Relaxed structures: P4/mmm NbRu(101) on Fm-3m CeO2(110)

3 cells of NbRu(101) on 2 of CeO2(110), with [1-1-1] along [001]; the film is strained by +3.0% and −2.9% in the plane and +0.2% along its normal. The learned potential PET-MAD placed the film on the substrate, for up to three pairs of terminations. DFT then relaxed up to 6 Å on each side of the interface, with the rest of the substrate held and the rest of the film rigid, and the same atoms of each slab alone.

The strained slab of P4/mmm NbRu(101) alone (18 Nb and 18 Ru atoms), relaxed in r2SCAN+rVV10:
36
Lattice="0 5.4222 0 -7.6681 0 0 0 0 25.6" pbc="T T F"
Nb -6.633 0.107 7.042
Nb -1.521 1.914 7.042
Nb -4.077 3.722 7.042
Ru -4.067 1.018 7.333
Ru -6.623 2.825 7.333
Ru -1.511 4.633 7.333
Ru -0.255 0.996 9.344
Ru -2.812 2.804 9.344
Ru -5.367 4.611 9.344
Nb -2.813 0.089 9.373
Nb -5.369 1.897 9.373
Nb -0.257 3.704 9.373
Ru -4.077 1.021 11.49
Ru -6.633 2.828 11.49
Ru -1.521 4.636 11.49
Nb -6.633 0.124 11.759
Nb -1.521 1.931 11.759
Nb -4.077 3.739 11.759
Nb -2.486 0.58 13.92
Ru -7.598 1.483 13.92
Nb -5.042 2.387 13.92
Ru -2.486 3.291 13.92
Nb -7.598 4.194 13.92
Ru -5.042 5.098 13.92
Nb -6.297 0.61 16.167
Ru -3.741 1.516 16.232
Nb -1.185 2.417 16.167
Ru -6.297 3.323 16.232
Nb -3.741 4.225 16.167
Ru -1.185 5.131 16.232
Ru -7.572 1.52 18.25
Ru -2.46 3.327 18.25
Ru -5.016 5.135 18.25
Nb -2.465 0.613 18.471
Nb -5.021 2.421 18.471
Nb -7.577 4.228 18.471
